Relaxed structures: R-3 La4Ti3O12(10-14) on P21/m HfSe3(001)

1 cell of La4Ti3O12(10-14) on 3 of HfSe3(001), with [1-210] along [100]; the film is strained by +3.4% and −3.1% in the plane and +0.0% along its normal. The learned potential PET-MAD placed the film on the substrate, for up to three pairs of terminations. DFT then relaxed up to 6 Å on each side of the interface, with the rest of the substrate held and the rest of the film rigid, and the same atoms of each slab alone.

The interface (18 Hf, 20 La, 60 O, 54 Se and 15 Ti atoms), relaxed in r2SCAN+rVV10:
167
Lattice="0 5.3766 0 -11.1691 0 0 0 0 60.48" pbc="T T F"
Se -10.245 2.143 6.711
Se -6.521 2.143 6.711
Se -2.799 2.143 6.711
Se -10.237 5.163 6.69
Se -6.514 5.163 6.69
Se -2.791 5.163 6.69
Hf -8.38 0.96 8.311
Hf -4.656 0.96 8.311
Hf -0.933 0.96 8.311
Se -8.377 3.65 9.301
Se -4.654 3.65 9.301
Se -0.93 3.65 9.301
Se -10.239 0.956 10.281
Se -6.516 0.956 10.281
Se -2.793 0.956 10.281
Hf -10.238 3.645 11.268
Hf -6.515 3.645 11.268
Hf -2.792 3.645 11.268
Se -8.377 2.452 12.866
Se -4.654 2.452 12.866
Se -0.931 2.452 12.866
Se -8.377 4.816 12.898
Se -4.654 4.816 12.898
Se -0.931 4.816 12.898
Se -10.238 1.014 16.108
Se -6.515 1.014 16.108
Se -2.792 1.014 16.108
Se -10.238 3.378 16.141
Se -6.515 3.378 16.141
Se -2.792 3.378 16.141
Hf -8.377 2.184 17.738
Hf -4.654 2.184 17.738
Hf -0.931 2.184 17.738
Se -8.377 4.875 18.717
Se -4.654 4.875 18.717
Se -0.931 4.875 18.717
Se -10.238 2.185 19.705
Se -6.515 2.185 19.705
Se -2.792 2.185 19.705
Hf -10.238 4.876 20.684
Hf -6.515 4.876 20.684
Hf -2.792 4.876 20.684
Se -8.377 0.67 22.313
Se -4.654 0.67 22.313
Se -0.931 0.67 22.313
Se -8.377 3.683 22.281
Se -4.654 3.683 22.281
Se -0.931 3.683 22.281
Se -10.238 2.244 25.524
Se -6.515 2.244 25.524
Se -2.792 2.244 25.524
Se -10.238 4.609 25.556
Se -6.515 4.609 25.556
Se -2.792 4.609 25.556
Hf -8.377 3.415 27.154
Hf -4.654 3.415 27.154
Hf -0.931 3.415 27.154
Se -8.382 0.733 28.132
Se -4.631 0.721 28.124
Se -0.956 0.73 28.139
Se -10.25 3.404 29.116
Se -6.503 3.411 29.11
Se -2.796 3.41 29.133
Hf -10.277 0.719 30.083
Hf -6.476 0.733 30.074
Hf -2.807 0.719 30.141
Se -8.352 4.845 31.524
Se -8.405 1.826 31.737
Se -4.668 1.937 31.709
Se -0.914 4.87 31.677
Se -0.947 1.856 31.811
Se -4.666 4.953 31.805
O -9.911 3.593 33.982
La -7.626 3.587 34.475
O -5.226 2.942 34.968
O -2.019 3.698 35.05
Ti -0.108 3.86 35.145
O -4.182 0.216 35.25
La -2.031 1.19 35.814
Ti -4.086 3.945 35.987
O -7.692 5.199 35.951
O -11.124 0.005 36.063
O -7.881 2.558 36.481
O -11.112 2.686 36.477
La -5.699 1.302 36.835
O -3.442 2.407 37.206
O -5.583 4.128 37.234
Ti -7.651 4.127 37.556
O -3.166 5.087 37.671
La -9.657 1.347 37.822
O -1.138 1.181 38.196
O -9.4 4.311 38.157
La -0.884 4.014 38.385
O -7.264 0.411 38.529
Ti -2.813 1.31 38.897
O -7.181 3.038 39.106
O -4.934 1.486 39.384
La -4.686 4.054 39.496
O -10.666 2.553 39.839
O -2.528 2.919 39.825
Ti -6.774 1.371 40.105
O -2.828 0.173 40.366
O -11.06 5.179 40.377
O -8.65 1.108 40.684
La -8.755 4.042 40.67
O -6.286 5.2 41.174
Ti -10.702 1.38 41.28
O -6.549 2.535 41.641
La -1.469 4.078 41.888
O -4.15 3.733 41.977
O -1.179 1.699 42.103
La -3.867 1.352 42.19
O -9.94 2.886 42.438
Ti -5.796 4.051 42.798
O -10.221 0.22 42.908
La -7.747 1.392 43.405
O -7.851 4.322 43.399
O -5.438 0.249 43.703
O -2.506 5.257 43.715
Ti -9.723 4.059 43.973
O -2.84 2.491 44.245
O -5.777 2.861 44.234
La -0.535 1.353 44.539
O -0.43 3.796 44.553
O -9.235 2.512 45.042
Ti -2.482 4.068 45.149
O -9.498 5.224 45.51
O -7.099 1.044 45.846
La -4.418 1.389 45.756
O -4.128 4.387 45.971
La -6.816 4.04 46.059
O -1.72 0.198 46.306
Ti -8.745 1.362 46.666
O -2.001 2.908 46.776
O -10.8 1.633 47.268
La -10.696 4.08 47.273
O -5.455 2.568 47.583
O -8.387 2.938 47.572
Ti -1.503 1.371 47.842
O -8.726 0.173 48.103
O -5.789 5.179 48.114
La -3.631 4.061 48.443
O -3.353 1.238 48.552
O -1.098 5.069 48.841
Ti -5.472 1.423 49.054
O -1.008 2.303 49.431
La -7.403 4.09 49.556
O -7.146 1.551 49.762
O -10.063 3.797 49.766
La -9.791 1.372 50.132
O -5.127 3.023 50.244
Ti -0.647 3.978 50.378
O -4.832 0.335 50.737
O -2.706 3.965 50.679
La -2.583 1.42 51.117
O -8.359 0.03 51.462
O -0.398 0.149 51.494
O -8.381 2.699 51.877
Ti -4.194 4.157 51.942
O -0.602 2.927 52.016
La -6.262 1.554 52.126
O -4.086 2.502 52.654
Ti -8.208 4.22 52.783
O -6.282 4.332 52.822
O -3.059 5.157 52.958
La -0.608 4.508 53.486
O -9.588 4.498 53.946

The strained slab of R-3 La4Ti3O12(10-14) alone (20 La, 60 O and 15 Ti atoms), relaxed in r2SCAN+rVV10:
95
Lattice="0 5.3766 0 -11.1691 0 0 0 0 33.6" pbc="T T F"
O -9.944 3.564 6.792
La -7.717 3.526 7.278
O -5.285 2.905 7.802
O -2.047 3.654 7.905
Ti -0.142 3.812 7.976
O -4.224 0.173 8.103
La -2.072 1.136 8.656
O -7.723 5.132 8.746
Ti -4.137 3.895 8.814
O -11.163 5.326 8.907
O -7.931 2.511 9.284
O -11.132 2.631 9.298
La -5.745 1.259 9.658
O -3.492 2.357 10.041
O -5.627 4.083 10.072
Ti -7.69 4.076 10.37
O -3.198 5.034 10.512
La -9.701 1.301 10.667
O -1.18 1.145 11.024
O -9.437 4.262 10.98
La -0.929 3.963 11.207
O -7.313 0.364 11.345
Ti -2.858 1.262 11.727
O -7.234 2.982 11.923
O -4.98 1.436 12.217
La -4.726 4.005 12.323
O -10.709 2.506 12.668
O -2.57 2.87 12.658
Ti -6.82 1.32 12.93
O -2.874 0.122 13.191
O -11.106 5.128 13.202
O -8.696 1.057 13.509
La -8.8 3.991 13.496
O -6.331 5.15 13.999
Ti -10.747 1.329 14.106
O -6.595 2.485 14.467
La -1.514 4.027 14.713
O -4.196 3.682 14.803
O -1.224 1.648 14.928
La -3.912 1.301 15.015
O -9.986 2.835 15.263
Ti -5.841 4 15.623
O -10.266 0.169 15.733
La -7.792 1.341 16.23
O -7.896 4.271 16.225
O -5.483 0.199 16.529
O -2.551 5.206 16.54
Ti -9.769 4.008 16.799
O -2.885 2.44 17.07
O -5.822 2.811 17.06
La -0.58 1.303 17.364
O -0.475 3.745 17.378
O -9.28 2.461 17.868
Ti -2.527 4.018 17.974
O -9.544 5.173 18.335
La -4.463 1.339 18.581
O -7.145 0.994 18.671
O -4.173 4.336 18.797
La -6.861 3.989 18.884
O -1.766 0.147 19.132
Ti -8.79 1.312 19.492
O -2.046 2.857 19.601
O -10.845 1.583 20.093
La -10.741 4.03 20.099
O -5.5 2.518 20.408
O -8.432 2.887 20.397
Ti -1.548 1.32 20.667
O -8.771 0.122 20.928
O -5.834 5.128 20.939
La -3.677 4.01 21.269
O -3.398 1.187 21.377
O -1.143 5.018 21.666
Ti -5.517 1.373 21.88
O -1.053 2.252 22.256
La -7.449 4.04 22.381
O -7.192 1.5 22.587
O -10.108 3.746 22.592
La -9.836 1.322 22.957
O -5.172 2.972 23.069
Ti -0.693 3.927 23.203
O -2.752 3.914 23.504
O -4.878 0.284 23.563
La -2.628 1.369 23.942
O -0.444 0.098 24.319
O -8.404 5.356 24.287
O -8.427 2.648 24.702
O -0.647 2.876 24.841
Ti -4.239 4.106 24.768
La -6.307 1.503 24.951
O -4.131 2.451 25.479
Ti -8.253 4.17 25.608
O -6.327 4.281 25.647
O -3.105 5.106 25.784
La -0.653 4.457 26.311
O -9.634 4.448 26.772

The interface (18 Hf, 20 La, 60 O, 54 Se and 15 Ti atoms), relaxed in r2SCAN+rVV10:
167
Lattice="0 5.3766 0 -11.1691 0 0 0 0 60.48" pbc="T T F"
Se -10.245 2.143 6.65
Se -6.521 2.143 6.65
Se -2.799 2.143 6.65
Se -10.237 5.163 6.629
Se -6.514 5.163 6.629
Se -2.791 5.163 6.629
Hf -8.38 0.96 8.25
Hf -4.656 0.96 8.25
Hf -0.933 0.96 8.25
Se -8.377 3.65 9.24
Se -4.654 3.65 9.24
Se -0.93 3.65 9.24
Se -10.239 0.956 10.22
Se -6.516 0.956 10.22
Se -2.793 0.956 10.22
Hf -10.238 3.645 11.207
Hf -6.515 3.645 11.207
Hf -2.792 3.645 11.207
Se -8.377 2.452 12.805
Se -4.654 2.452 12.805
Se -0.931 2.452 12.805
Se -8.377 4.816 12.837
Se -4.654 4.816 12.837
Se -0.931 4.816 12.837
Se -10.238 1.014 16.047
Se -6.515 1.014 16.047
Se -2.792 1.014 16.047
Se -10.238 3.378 16.08
Se -6.515 3.378 16.08
Se -2.792 3.378 16.08
Hf -8.377 2.184 17.677
Hf -4.654 2.184 17.677
Hf -0.931 2.184 17.677
Se -8.377 4.875 18.656
Se -4.654 4.875 18.656
Se -0.931 4.875 18.656
Se -10.238 2.185 19.643
Se -6.515 2.185 19.643
Se -2.792 2.185 19.643
Hf -10.238 4.876 20.622
Hf -6.515 4.876 20.622
Hf -2.792 4.876 20.622
Se -8.377 3.683 22.22
Se -4.654 3.683 22.22
Se -0.931 3.683 22.22
Se -8.377 0.67 22.252
Se -4.654 0.67 22.252
Se -0.931 0.67 22.252
Se -10.238 2.244 25.463
Se -6.515 2.244 25.463
Se -2.792 2.244 25.463
Se -10.238 4.609 25.495
Se -6.515 4.609 25.495
Se -2.792 4.609 25.495
Hf -8.377 3.415 27.092
Hf -4.654 3.415 27.092
Hf -0.931 3.415 27.092
Se -8.384 0.74 28.055
Se -4.638 0.728 28.085
Se -0.941 0.727 28.074
Se -10.244 3.413 29.054
Se -6.512 3.416 29.052
Se -2.789 3.418 29.071
Hf -10.243 0.724 30.035
Hf -6.529 0.739 30.013
Hf -2.767 0.737 30.064
Se -8.342 4.854 31.497
Se -4.634 4.886 31.647
Se -8.424 1.846 31.704
Se -4.694 1.893 31.709
Se -0.938 1.934 31.655
Se -0.903 4.95 31.711
O -9.739 4.019 33.942
O -6.991 3.373 34.064
La -6.496 0.2 34.451
Ti -8.562 3.041 34.884
O -8.399 1.177 35.166
O -1.77 1.168 35.285
La -10.542 0.063 35.575
O -5.209 1.451 35.905
O -10.658 2.511 36.008
Ti -1.317 2.547 36.377
O -8.452 4.073 36.41
O -5.547 4.32 36.416
La -3.266 0.04 36.855
O -3.214 2.981 36.977
O -1.001 4.39 37.139
Ti -5.204 2.689 37.217
O -1.19 1.554 37.877
O -9.916 0.338 38.028
La -7.043 5.334 38.05
O -6.936 2.325 38.057
La -9.526 2.745 38.234
O -4.572 1.171 38.55
Ti -0.36 5.376 38.879
O -4.921 3.874 39.002
La -2.413 2.688 39.544
O -2.48 5.1 39.494
O -0.016 3.788 39.731
O -8.229 4.171 39.802
Ti -4.337 5.36 40.065
O -0.391 1.182 40.326
O -8.623 1.552 40.336
O -6.213 0.247 40.644
La -6.317 2.689 40.63
O -3.848 1.531 41.134
Ti -8.264 5.351 41.24
O -4.112 4.196 41.601
La -10.201 2.654 41.847
O -1.713 2.998 41.937
La -1.429 0.003 42.15
O -9.91 5.032 42.062
O -7.503 3.845 42.397
Ti -3.358 2.681 42.758
O -7.783 1.135 42.867
O -5.413 2.41 43.359
La -5.309 5.339 43.364
O -3 1.105 43.663
O -0.068 1.474 43.674
Ti -7.286 2.672 43.933
O -3.339 3.87 44.194
O -0.402 4.24 44.205
La -9.266 0.001 44.499
O -9.162 2.935 44.512
O -6.797 4.219 45.002
Ti -0.044 2.663 45.109
O -7.061 1.507 45.47
La -1.98 5.342 45.716
O -4.662 0.31 45.806
O -1.69 2.344 45.931
La -4.378 2.691 46.018
O -10.452 1.157 46.266
Ti -6.307 5.369 46.626
O -10.732 3.823 46.736
La -8.258 2.651 47.233
O -8.362 5.098 47.227
O -5.949 3.793 47.532
O -3.017 4.163 47.543
Ti -10.235 5.36 47.802
O -6.288 1.182 48.063
O -3.351 1.552 48.073
La -1.039 2.667 48.331
O -0.932 0.205 48.393
O -9.703 1.485 48.859
Ti -3.017 0.004 48.966
O -9.991 4.195 49.326
La -5.093 2.671 49.624
O -7.643 2.977 49.661
La -7.493 0.006 49.799
O -4.643 5.139 49.771
O -2.518 3.604 50.052
Ti -9.285 2.674 50.613
O -2.308 0.89 50.694
O -0.181 2.431 50.927
La -11.155 5.323 51.076
O -8.976 1.072 51.441
O -6.205 1.304 51.425
Ti -2.005 2.723 51.523
O -5.952 3.961 51.839
O -9.149 3.92 51.896
La -3.911 5.197 52.182
O -3.766 2.485 52.363
O -1.602 4.201 52.518
Ti -5.712 2.28 52.892
La -7.465 4.954 53.268
O -5.368 0.642 53.793
O -7.023 2.868 53.986

The strained slab of R-3 La4Ti3O12(10-14) alone (20 La, 60 O and 15 Ti atoms), relaxed in r2SCAN+rVV10:
95
Lattice="0 5.3766 0 -11.1691 0 0 0 0 33.6" pbc="T T F"
O -7.564 2.472 6.752
O -9.205 4.702 6.946
La -7.1 0.372 7.437
Ti -8.874 3.053 7.848
O -1.837 1.154 8.201
O -10.821 2.837 8.366
La -10.668 0.159 8.555
O -5.452 1.442 8.838
O -8.615 1.382 8.896
Ti -1.429 2.627 9.191
O -8.421 4.045 9.323
O -5.632 4.296 9.272
La -3.432 0.049 9.676
O -3.249 2.932 9.785
O -1.102 4.444 10.033
Ti -5.317 2.698 10.112
O -0.942 1.729 10.667
La -7.13 0.004 10.912
O -9.954 0.234 10.964
O -6.95 2.391 11.062
La -9.522 2.705 11.109
O -4.595 1.189 11.411
Ti -0.415 5.361 11.77
O -4.879 3.891 11.857
O -2.493 5.161 12.329
La -2.411 2.696 12.387
O -0.073 3.792 12.625
O -8.283 4.182 12.682
Ti -4.364 0.003 12.928
O -0.418 1.201 13.19
O -8.65 1.572 13.2
O -6.24 0.266 13.508
La -6.345 2.709 13.494
O -3.876 1.55 13.998
Ti -8.292 5.371 14.104
O -4.139 4.215 14.465
La -10.228 2.673 14.711
O -1.74 3.018 14.801
O -9.938 5.052 14.926
La -1.457 0.022 15.014
O -7.53 3.865 15.261
Ti -3.386 2.7 15.622
O -7.811 1.155 15.731
O -5.441 2.429 16.223
La -5.337 5.359 16.228
O -3.028 1.125 16.527
O -0.095 1.494 16.538
Ti -7.313 2.692 16.797
O -3.367 3.889 17.058
O -0.43 4.26 17.069
La -9.294 0.021 17.363
O -9.189 2.955 17.376
O -6.824 4.239 17.866
Ti -0.071 2.683 17.973
O -7.088 1.527 18.334
La -2.008 5.361 18.58
O -4.689 0.33 18.67
O -1.718 2.364 18.795
La -4.405 2.711 18.882
O -10.479 1.177 19.13
Ti -6.334 0.012 19.49
O -10.759 3.843 19.6
La -8.286 2.67 20.097
O -8.39 5.117 20.091
O -5.977 3.813 20.395
O -3.044 4.182 20.407
Ti -10.262 0.003 20.666
O -6.316 1.201 20.927
O -3.379 1.572 20.937
La -1.066 2.687 21.195
O -0.96 0.224 21.257
O -9.73 1.505 21.723
Ti -3.045 0.023 21.83
O -10.018 4.215 22.19
La -5.12 2.691 22.488
O -7.671 2.997 22.525
O -4.671 5.159 22.635
La -7.52 0.025 22.663
O -2.546 3.624 22.916
Ti -9.312 2.693 23.477
O -2.335 0.91 23.558
O -0.209 2.45 23.791
La -0.014 5.343 23.94
O -9.004 1.091 24.305
O -6.233 1.324 24.289
Ti -2.033 2.742 24.387
O -5.979 3.981 24.703
O -9.176 3.94 24.76
La -3.938 5.217 25.046
O -3.793 2.504 25.227
O -1.629 4.22 25.382
Ti -5.739 2.3 25.756
La -7.492 4.974 26.132
O -5.396 0.662 26.657
O -7.051 2.888 26.85
